Relaxed structures from a DFT study of these cases:
- the added Cu atom (originally bonded to 3 Cu) carrying 1 Cl and 1 CNCH3 on Cu(111) with an adatom
- the added Cu atom (originally bonded to 3 Cu) carrying 1 Cl on Cu(111) with an adatom
- the etch reaction Cu(s) + HCl(g) + CNCH3(g) → CuCl(CNCH3)(g) + 0.5 H2(g) of bulk Cu (Fm-3m)
- the reaction Cu* + HCl(g) + CNCH3(g) → CuCl(CNCH3)(g) + 0.5 H2(g) at the added Cu atom (originally bonded to 3 Cu) on Cu(111) with an adatom
- the reaction CuCl(CNCH3)* → CuCl(CNCH3)(g) at the added Cu atom (originally bonded to 3 Cu) on Cu(111) with an adatom
- the reaction CuCl* + CNCH3(g) → CuCl(CNCH3)* at the added Cu atom (originally bonded to 3 Cu) on Cu(111) with an adatom

They can include metastable forms and reference structures, such as a clean host or a free molecule. Learned potentials proposed many of the starting structures, and made any amorphous part.

A slab (1 Cl and 76 Cu atoms), relaxed in r2SCAN+rVV10 with the first 25 atoms held:
77
Lattice="12.5875 0 0 6.2938 10.9011 0 0 0 25" pbc="T T F"
Cu 1.259 0.727 6
Cu 3.776 0.727 6
Cu 6.294 0.727 6
Cu 8.811 0.727 6
Cu 11.329 0.727 6
Cu 2.518 2.907 6
Cu 5.035 2.907 6
Cu 7.553 2.907 6
Cu 10.07 2.907 6
Cu 12.588 2.907 6
Cu 3.776 5.087 6
Cu 6.294 5.087 6
Cu 8.811 5.087 6
Cu 11.329 5.087 6
Cu 13.846 5.087 6
Cu 5.035 7.267 6
Cu 7.553 7.267 6
Cu 10.07 7.267 6
Cu 12.588 7.267 6
Cu 15.105 7.267 6
Cu 6.294 9.448 6
Cu 8.811 9.448 6
Cu 11.329 9.448 6
Cu 13.846 9.448 6
Cu 16.364 9.448 6
Cu 2.522 1.456 8.028
Cu 5.039 1.455 8.031
Cu 7.553 1.455 8.039
Cu 10.067 1.456 8.039
Cu 12.592 1.451 8.028
Cu 3.78 3.636 8.031
Cu 6.303 3.638 8.045
Cu 8.799 3.631 8.016
Cu 11.338 3.628 8.017
Cu 13.852 3.636 8.031
Cu 5.037 5.814 8.039
Cu 7.545 5.804 8.016
Cu 10.08 5.82 8.034
Cu 15.102 5.814 8.033
Cu 6.295 7.989 8.039
Cu 8.812 8.005 8.017
Cu 13.842 7.992 8.036
Cu 16.363 7.993 8.032
Cu 7.553 10.179 8.029
Cu 10.076 10.178 8.03
Cu 12.587 10.171 8.034
Cu 15.103 10.173 8.032
Cu 17.622 10.174 8.033
Cu 12.567 5.821 8.077
Cu 11.325 7.972 8.077
Cu 10.091 4.295 9.986
Cu 8.765 6.592 9.987
Cu -0.001 -0.001 10.064
Cu 2.518 0.01 10.065
Cu 5.039 0.006 10.065
Cu 7.554 0.002 10.067
Cu 1.268 2.176 10.064
Cu 3.781 2.183 10.063
Cu 6.295 2.182 10.069
Cu 8.808 2.182 10.091
Cu 11.341 2.157 10.061
Cu 12.608 4.335 10.061
Cu 2.525 4.361 10.065
Cu 5.037 4.36 10.069
Cu 7.561 4.365 10.13
Cu 3.779 6.54 10.068
Cu 6.293 6.536 10.092
Cu 13.859 6.542 10.069
Cu 7.539 8.743 10.062
Cu 12.595 8.731 10.069
Cu 15.108 8.722 10.065
Cu 17.62 8.72 10.067
Cu 10.059 8.751 10.061
Cu 16.362 10.899 10.067
Cu 11.313 6.531 10.233
Cu 9.048 5.223 11.868
Cl 10.862 6.269 12.551

A slab (1 Cl and 76 Cu atoms), relaxed in r2SCAN+rVV10 with the first 25 atoms held:
77
Lattice="12.5875 0 0 6.2938 10.9011 0 0 0 25" pbc="T T F"
Cu 1.259 0.727 6
Cu 3.776 0.727 6
Cu 6.294 0.727 6
Cu 8.811 0.727 6
Cu 11.329 0.727 6
Cu 2.518 2.907 6
Cu 5.035 2.907 6
Cu 7.553 2.907 6
Cu 10.07 2.907 6
Cu 12.588 2.907 6
Cu 3.776 5.087 6
Cu 6.294 5.087 6
Cu 8.811 5.087 6
Cu 11.329 5.087 6
Cu 13.846 5.087 6
Cu 5.035 7.267 6
Cu 7.553 7.267 6
Cu 10.07 7.267 6
Cu 12.588 7.267 6
Cu 15.105 7.267 6
Cu 6.294 9.448 6
Cu 8.811 9.448 6
Cu 11.329 9.448 6
Cu 13.846 9.448 6
Cu 16.364 9.448 6
Cu 2.522 1.456 8.029
Cu 5.039 1.455 8.032
Cu 7.554 1.455 8.04
Cu 10.066 1.456 8.039
Cu 12.591 1.451 8.028
Cu 3.779 3.636 8.032
Cu 6.302 3.638 8.045
Cu 8.8 3.631 8.017
Cu 11.337 3.628 8.018
Cu 13.851 3.637 8.03
Cu 5.037 5.814 8.039
Cu 7.544 5.804 8.017
Cu 10.08 5.819 8.035
Cu 15.101 5.815 8.033
Cu 6.295 7.989 8.039
Cu 8.812 8.006 8.017
Cu 13.842 7.992 8.036
Cu 16.363 7.993 8.032
Cu 7.552 10.179 8.029
Cu 10.075 10.179 8.031
Cu 12.587 10.172 8.034
Cu 15.104 10.173 8.032
Cu 17.622 10.173 8.033
Cu 12.565 5.823 8.079
Cu 11.324 7.974 8.076
Cu 10.091 4.295 9.992
Cu 8.766 6.592 9.984
Cu -0.001 -0.001 10.064
Cu 2.518 0.011 10.066
Cu 5.039 0.005 10.066
Cu 7.554 0.002 10.068
Cu 1.267 2.176 10.064
Cu 3.781 2.183 10.064
Cu 6.295 2.181 10.069
Cu 8.808 2.181 10.092
Cu 11.342 2.156 10.06
Cu 12.606 4.336 10.061
Cu 2.524 4.36 10.065
Cu 5.037 4.36 10.07
Cu 7.562 4.362 10.13
Cu 3.779 6.54 10.068
Cu 6.295 6.535 10.093
Cu 13.858 6.542 10.071
Cu 5.033 8.72 10.067
Cu 7.54 8.743 10.062
Cu 12.597 8.731 10.069
Cu 15.108 8.722 10.065
Cu 10.059 8.752 10.06
Cu 16.362 10.898 10.067
Cu 11.314 6.533 10.23
Cu 9.037 5.232 11.869
Cl 10.818 6.336 12.551

A slab (1 Cl and 76 Cu atoms), relaxed in r2SCAN+rVV10 with the first 25 atoms held:
77
Lattice="12.5875 0 0 6.2938 10.9011 0 0 0 25" pbc="T T F"
Cu 1.259 0.727 6
Cu 3.776 0.727 6
Cu 6.294 0.727 6
Cu 8.811 0.727 6
Cu 11.329 0.727 6
Cu 2.518 2.907 6
Cu 5.035 2.907 6
Cu 7.553 2.907 6
Cu 10.07 2.907 6
Cu 12.588 2.907 6
Cu 3.776 5.087 6
Cu 6.294 5.087 6
Cu 8.811 5.087 6
Cu 11.329 5.087 6
Cu 13.846 5.087 6
Cu 5.035 7.267 6
Cu 7.553 7.267 6
Cu 10.07 7.267 6
Cu 12.588 7.267 6
Cu 15.105 7.267 6
Cu 6.294 9.448 6
Cu 8.811 9.448 6
Cu 11.329 9.448 6
Cu 13.846 9.448 6
Cu 16.364 9.448 6
Cu 2.513 1.456 8.029
Cu 5.031 1.452 8.029
Cu 7.556 1.457 8.04
Cu 10.069 1.455 8.04
Cu 12.584 1.454 8.032
Cu 3.771 3.637 8.03
Cu 6.285 3.628 8.018
Cu 8.823 3.631 8.017
Cu 11.32 3.638 8.045
Cu 13.843 3.636 8.032
Cu 7.542 5.82 8.035
Cu 10.078 5.804 8.017
Cu 12.585 5.814 8.04
Cu 15.108 5.815 8.034
Cu 8.811 8.005 8.017
Cu 11.328 7.989 8.04
Cu 13.847 7.993 8.032
Cu 16.367 7.992 8.036
Cu 7.548 10.178 8.031
Cu 10.07 10.179 8.029
Cu 12.588 10.174 8.033
Cu 15.106 10.174 8.032
Cu 17.624 10.171 8.034
Cu 5.057 5.822 8.078
Cu 6.298 7.973 8.076
Cu 7.532 4.295 9.99
Cu 8.857 6.593 9.985
Cu 2.518 0.011 10.065
Cu 5.036 0 10.065
Cu 10.069 0.002 10.068
Cu 12.584 0.003 10.069
Cu 3.768 2.177 10.065
Cu 6.281 2.159 10.063
Cu 8.815 2.182 10.093
Cu 11.328 2.18 10.07
Cu 13.841 2.182 10.064
Cu 5.015 4.336 10.061
Cu 10.062 4.363 10.13
Cu 12.585 4.36 10.07
Cu 15.098 4.36 10.065
Cu 11.327 6.535 10.094
Cu 13.843 6.54 10.068
Cu 16.351 6.542 10.071
Cu 10.083 8.744 10.062
Cu 12.59 8.72 10.068
Cu 15.102 8.722 10.065
Cu 17.613 8.73 10.069
Cu 7.564 8.752 10.061
Cu 13.848 10.899 10.067
Cu 6.308 6.533 10.229
Cu 8.585 5.227 11.869
Cl 6.786 6.305 12.544

A slab (1 Cl and 76 Cu atoms), relaxed in r2SCAN+rVV10 with the first 25 atoms held:
77
Lattice="12.5875 0 0 6.2938 10.9011 0 0 0 25" pbc="T T F"
Cu 1.259 0.727 6
Cu 3.776 0.727 6
Cu 6.294 0.727 6
Cu 8.811 0.727 6
Cu 11.329 0.727 6
Cu 2.518 2.907 6
Cu 5.035 2.907 6
Cu 7.553 2.907 6
Cu 10.07 2.907 6
Cu 12.588 2.907 6
Cu 3.776 5.087 6
Cu 6.294 5.087 6
Cu 8.811 5.087 6
Cu 11.329 5.087 6
Cu 13.846 5.087 6
Cu 5.035 7.267 6
Cu 7.553 7.267 6
Cu 10.07 7.267 6
Cu 12.588 7.267 6
Cu 15.105 7.267 6
Cu 6.294 9.448 6
Cu 8.811 9.448 6
Cu 11.329 9.448 6
Cu 13.846 9.448 6
Cu 16.364 9.448 6
Cu 2.517 1.454 8.033
Cu 5.035 1.452 8.033
Cu 7.555 1.456 8.041
Cu 10.066 1.458 8.043
Cu 12.588 1.455 8.033
Cu 3.775 3.635 8.033
Cu 6.294 3.635 8.031
Cu 8.811 3.631 8.024
Cu 11.327 3.636 8.034
Cu 13.846 3.635 8.033
Cu 5.04 5.814 8.041
Cu 7.549 5.815 8.023
Cu 10.072 5.816 8.025
Cu 12.583 5.815 8.043
Cu 15.105 5.817 8.035
Cu 6.295 7.991 8.043
Cu 8.811 7.994 8.033
Cu 11.326 7.992 8.043
Cu 13.845 7.993 8.035
Cu 16.363 7.994 8.035
Cu 7.553 10.176 8.033
Cu 10.069 10.175 8.033
Cu 12.587 10.173 8.035
Cu 15.105 10.176 8.034
Cu 17.621 10.174 8.036
Cu -0.001 0 10.071
Cu 2.519 0.003 10.069
Cu 5.036 0 10.069
Cu 7.554 0.002 10.07
Cu 10.069 0.001 10.069
Cu 1.263 2.18 10.069
Cu 3.775 2.179 10.066
Cu 6.288 2.177 10.065
Cu 8.809 2.192 10.093
Cu 11.335 2.176 10.069
Cu 2.519 4.362 10.068
Cu 5.03 4.359 10.065
Cu 7.54 4.355 10.063
Cu 10.083 4.351 10.06
Cu 12.595 4.358 10.068
Cu 3.778 6.542 10.07
Cu 6.304 6.535 10.092
Cu 11.322 6.538 10.09
Cu 13.847 6.542 10.069
Cu 8.808 6.56 10.055
Cu 5.036 8.719 10.071
Cu 7.551 8.73 10.066
Cu 10.071 8.729 10.067
Cu 12.586 8.721 10.072
Cu 15.106 8.721 10.068
Cu 8.829 5.102 11.93
Cl 9.264 5.324 13.942

A slab (2 C, 1 Cl, 76 Cu, 3 H and 1 N atoms), relaxed in r2SCAN+rVV10 with the first 25 atoms held:
83
Lattice="12.5875 0 0 6.2938 10.9011 0 0 0 25" pbc="T T F"
Cu 1.259 0.727 6
Cu 3.776 0.727 6
Cu 6.294 0.727 6
Cu 8.811 0.727 6
Cu 11.329 0.727 6
Cu 2.518 2.907 6
Cu 5.035 2.907 6
Cu 7.553 2.907 6
Cu 10.07 2.907 6
Cu 12.588 2.907 6
Cu 3.776 5.087 6
Cu 6.294 5.087 6
Cu 8.811 5.087 6
Cu 11.329 5.087 6
Cu 13.846 5.087 6
Cu 5.035 7.267 6
Cu 7.553 7.267 6
Cu 10.07 7.267 6
Cu 12.588 7.267 6
Cu 15.105 7.267 6
Cu 6.294 9.448 6
Cu 8.811 9.448 6
Cu 11.329 9.448 6
Cu 13.846 9.448 6
Cu 16.364 9.448 6
Cu 2.512 1.459 8.027
Cu 5.027 1.455 8.023
Cu 7.553 1.455 8.028
Cu 10.071 1.451 8.028
Cu 12.583 1.455 8.03
Cu 6.282 3.632 8.022
Cu 13.843 3.633 8.026
Cu 7.545 5.809 8.02
Cu 10.078 5.807 8.043
Cu 12.587 5.815 8.047
Cu 15.112 5.813 8.031
Cu 8.811 8.007 8.006
Cu 11.325 7.988 8.048
Cu 13.846 7.995 8.031
Cu 16.367 7.992 8.032
Cu 7.546 10.171 8.031
Cu 10.068 10.184 8.026
Cu 12.585 10.174 8.032
Cu 15.105 10.173 8.033
Cu 17.625 10.169 8.028
Cu 3.788 3.647 8.053
Cu 8.825 3.644 8.061
Cu 11.311 3.643 8.068
Cu 5.051 5.812 8.061
Cu 6.297 7.961 8.077
Cu 6.278 2.142 10.048
Cu 7.533 4.296 10.02
Cu 8.817 6.612 9.982
Cu 2.511 0.007 10.061
Cu 5.031 -0.001 10.064
Cu 12.584 0.003 10.065
Cu 3.764 2.173 10.067
Cu 8.813 2.152 10.063
Cu 11.325 2.169 10.068
Cu 13.84 2.179 10.064
Cu 12.6 4.355 10.061
Cu 15.089 4.36 10.063
Cu 13.853 6.547 10.07
Cu 11.349 6.559 10.098
Cu 16.342 6.558 10.063
Cu 7.551 8.741 10.083
Cu 12.593 8.728 10.07
Cu 15.104 8.725 10.068
Cu 17.62 8.723 10.069
Cu 10.075 8.751 10.052
Cu 13.845 10.895 10.067
Cu 16.366 10.894 10.063
Cu 4.997 4.346 10.158
Cu 10.057 4.369 10.195
Cu 6.323 6.548 10.229
C 6.154 5.093 11.575
Cu 8.072 5.564 12
Cl 10.195 5.362 12.468
N 6.346 4.859 12.799
H 6.095 2.853 13.295
H 4.635 3.854 13.445
C 5.716 3.833 13.607
H 5.947 3.994 14.656

A slab (2 C, 1 Cl, 76 Cu, 3 H and 1 N atoms), relaxed in r2SCAN+rVV10 with the first 25 atoms held:
83
Lattice="12.5875 0 0 6.2938 10.9011 0 0 0 25" pbc="T T F"
Cu 1.259 0.727 6
Cu 3.776 0.727 6
Cu 6.294 0.727 6
Cu 8.811 0.727 6
Cu 11.329 0.727 6
Cu 2.518 2.907 6
Cu 5.035 2.907 6
Cu 7.553 2.907 6
Cu 10.07 2.907 6
Cu 12.588 2.907 6
Cu 3.776 5.087 6
Cu 6.294 5.087 6
Cu 8.811 5.087 6
Cu 11.329 5.087 6
Cu 13.846 5.087 6
Cu 5.035 7.267 6
Cu 7.553 7.267 6
Cu 10.07 7.267 6
Cu 12.588 7.267 6
Cu 15.105 7.267 6
Cu 6.294 9.448 6
Cu 8.811 9.448 6
Cu 11.329 9.448 6
Cu 13.846 9.448 6
Cu 16.364 9.448 6
Cu 2.517 1.454 8.03
Cu 5.033 1.453 8.032
Cu 7.553 1.455 8.034
Cu 10.068 1.454 8.033
Cu 12.588 1.453 8.026
Cu 3.773 3.635 8.03
Cu 6.29 3.633 8.028
Cu 8.817 3.634 8.031
Cu 11.324 3.637 8.036
Cu 13.848 3.633 8.024
Cu 7.542 5.82 8.044
Cu 10.073 5.809 8.031
Cu 12.587 5.816 8.032
Cu 15.108 5.814 8.033
Cu 8.81 7.997 8.029
Cu 11.328 7.993 8.034
Cu 13.847 7.994 8.034
Cu 16.365 7.994 8.036
Cu 7.55 10.176 8.031
Cu 10.069 10.176 8.032
Cu 12.587 10.174 8.032
Cu 15.106 10.174 8.034
Cu 17.624 10.173 8.034
Cu 5.051 5.821 8.071
Cu 6.296 7.976 8.073
Cu 7.547 4.322 10.03
Cu 8.842 6.563 10.032
Cu 2.517 0.008 10.071
Cu 5.035 -0.001 10.068
Cu 10.069 0.004 10.07
Cu 12.586 0.006 10.07
Cu 3.769 2.175 10.07
Cu 6.288 2.166 10.066
Cu 8.812 2.177 10.081
Cu 11.334 2.174 10.054
Cu 13.844 2.182 10.064
Cu 5.013 4.336 10.06
Cu 10.079 4.357 10.104
Cu 12.597 4.358 10.052
Cu 15.098 4.358 10.067
Cu 11.334 6.542 10.079
Cu 13.843 6.54 10.07
Cu 16.345 6.545 10.067
Cu 7.563 8.749 10.061
Cu 10.079 8.732 10.066
Cu 12.588 8.722 10.069
Cu 15.1 8.724 10.07
Cu 17.61 8.735 10.068
Cu 13.846 10.9 10.069
Cu 6.295 6.54 10.195
Cu 8.716 5.128 12.064
Cl 6.803 6.176 12.464
H 12.969 3.398 12.87
C 10.125 4.395 12.998
N 11.082 3.915 13.458
C 12.323 3.313 13.752
H 12.172 2.259 13.982
H 12.788 3.812 14.601

A slab (2 C, 1 Cl, 76 Cu, 3 H and 1 N atoms), relaxed in r2SCAN+rVV10 with the first 25 atoms held:
83
Lattice="12.5875 0 0 6.2938 10.9011 0 0 0 25" pbc="T T F"
Cu 1.259 0.727 6
Cu 3.776 0.727 6
Cu 6.294 0.727 6
Cu 8.811 0.727 6
Cu 11.329 0.727 6
Cu 2.518 2.907 6
Cu 5.035 2.907 6
Cu 7.553 2.907 6
Cu 10.07 2.907 6
Cu 12.588 2.907 6
Cu 3.776 5.087 6
Cu 6.294 5.087 6
Cu 8.811 5.087 6
Cu 11.329 5.087 6
Cu 13.846 5.087 6
Cu 5.035 7.267 6
Cu 7.553 7.267 6
Cu 10.07 7.267 6
Cu 12.588 7.267 6
Cu 15.105 7.267 6
Cu 6.294 9.448 6
Cu 8.811 9.448 6
Cu 11.329 9.448 6
Cu 13.846 9.448 6
Cu 16.364 9.448 6
Cu 2.518 1.454 8.03
Cu 5.033 1.453 8.024
Cu 7.555 1.454 8.033
Cu 10.07 1.455 8.035
Cu 12.589 1.453 8.032
Cu 3.775 3.633 8.025
Cu 6.298 3.637 8.035
Cu 8.806 3.633 8.03
Cu 11.333 3.633 8.029
Cu 13.849 3.635 8.031
Cu 5.036 5.816 8.034
Cu 7.55 5.81 8.031
Cu 10.08 5.82 8.044
Cu 15.103 5.814 8.034
Cu 6.295 7.993 8.035
Cu 8.813 7.997 8.03
Cu 13.845 7.993 8.036
Cu 16.363 7.993 8.034
Cu 7.553 10.176 8.031
Cu 10.072 10.176 8.03
Cu 12.586 10.172 8.033
Cu 15.104 10.174 8.034
Cu 17.623 10.174 8.033
Cu 12.571 5.821 8.072
Cu 11.326 7.977 8.071
Cu 10.075 4.323 10.032
Cu 8.782 6.563 10.034
Cu -0.001 0 10.068
Cu 2.517 0.008 10.071
Cu 5.036 0.007 10.067
Cu 7.554 0.004 10.071
Cu 1.265 2.176 10.07
Cu 3.778 2.182 10.065
Cu 6.286 2.174 10.052
Cu 8.81 2.176 10.08
Cu 11.334 2.167 10.067
Cu 12.608 4.337 10.061
Cu 2.524 4.358 10.068
Cu 5.027 4.358 10.055
Cu 7.543 4.354 10.098
Cu 3.78 6.54 10.071
Cu 6.291 6.541 10.082
Cu 13.865 6.544 10.069
Cu 5.034 8.721 10.069
Cu 7.543 8.733 10.066
Cu 12.601 8.736 10.068
Cu 15.11 8.724 10.07
Cu 10.06 8.752 10.06
Cu 16.364 10.9 10.069
Cu 11.329 6.541 10.193
Cu 8.888 5.132 12.065
Cl 10.752 6.267 12.46
H 5.049 2.618 12.79
C 7.552 4.278 13.003
N 6.654 3.693 13.459
C 5.497 2.936 13.739
H 5.765 2.06 14.329
H 4.783 3.546 14.292

A slab (2 C, 1 Cl, 76 Cu, 3 H and 1 N atoms), relaxed in r2SCAN+rVV10 with the first 25 atoms held:
83
Lattice="12.5875 0 0 6.2938 10.9011 0 0 0 25" pbc="T T F"
Cu 1.259 0.727 6
Cu 3.776 0.727 6
Cu 6.294 0.727 6
Cu 8.811 0.727 6
Cu 11.329 0.727 6
Cu 2.518 2.907 6
Cu 5.035 2.907 6
Cu 7.553 2.907 6
Cu 10.07 2.907 6
Cu 12.588 2.907 6
Cu 3.776 5.087 6
Cu 6.294 5.087 6
Cu 8.811 5.087 6
Cu 11.329 5.087 6
Cu 13.846 5.087 6
Cu 5.035 7.267 6
Cu 7.553 7.267 6
Cu 10.07 7.267 6
Cu 12.588 7.267 6
Cu 15.105 7.267 6
Cu 6.294 9.448 6
Cu 8.811 9.448 6
Cu 11.329 9.448 6
Cu 13.846 9.448 6
Cu 16.364 9.448 6
Cu 2.518 1.454 8.03
Cu 5.035 1.453 8.025
Cu 7.555 1.454 8.034
Cu 10.069 1.455 8.035
Cu 12.589 1.453 8.032
Cu 3.775 3.632 8.023
Cu 6.299 3.636 8.036
Cu 8.806 3.634 8.032
Cu 11.332 3.634 8.03
Cu 13.849 3.635 8.031
Cu 5.036 5.816 8.032
Cu 7.549 5.809 8.03
Cu 10.081 5.82 8.044
Cu 15.103 5.814 8.033
Cu 6.295 7.994 8.034
Cu 8.813 7.998 8.028
Cu 13.844 7.993 8.037
Cu 16.363 7.994 8.034
Cu 7.553 10.177 8.032
Cu 10.073 10.176 8.031
Cu 12.586 10.172 8.034
Cu 15.104 10.174 8.034
Cu 17.622 10.175 8.033
Cu 12.572 5.82 8.071
Cu 11.327 7.975 8.073
Cu 10.074 4.324 10.034
Cu 5.026 4.358 10.049
Cu 8.781 6.565 10.029
Cu -0.001 0 10.068
Cu 2.517 0.008 10.071
Cu 5.036 0.007 10.068
Cu 7.553 0.004 10.071
Cu 10.07 -0.001 10.069
Cu 1.266 2.175 10.071
Cu 3.779 2.182 10.064
Cu 6.288 2.175 10.057
Cu 8.809 2.178 10.083
Cu 11.334 2.166 10.065
Cu 12.61 4.336 10.061
Cu 2.525 4.358 10.066
Cu 7.545 4.357 10.102
Cu 3.78 6.54 10.072
Cu 6.288 6.543 10.078
Cu 13.866 6.545 10.068
Cu 7.543 8.733 10.066
Cu 10.059 8.749 10.062
Cu 12.599 8.735 10.069
Cu 15.109 8.724 10.071
Cu 17.621 8.722 10.069
Cu 11.327 6.54 10.196
Cu 8.899 5.141 12.066
Cl 10.849 6.118 12.463
H 4.979 2.73 12.973
C 7.438 4.498 12.985
N 6.444 4.082 13.429
H 4.414 4.315 13.544
C 5.167 3.539 13.686
H 5.119 3.158 14.705

A molecule (2 C, 1 Cl, 1 Cu, 3 H and 1 N atoms), relaxed in r2SCAN+rVV10:
8
pbc="F F F"
Cu 0.04 2.434 1.025
Cl 0.075 4.326 1.821
C 0.012 0.802 0.339
N -0.006 -0.271 -0.113
C -0.026 -1.57 -0.661
H 0.729 -1.649 -1.442
H -1.008 -1.772 -1.088
H 0.184 -2.3 0.119
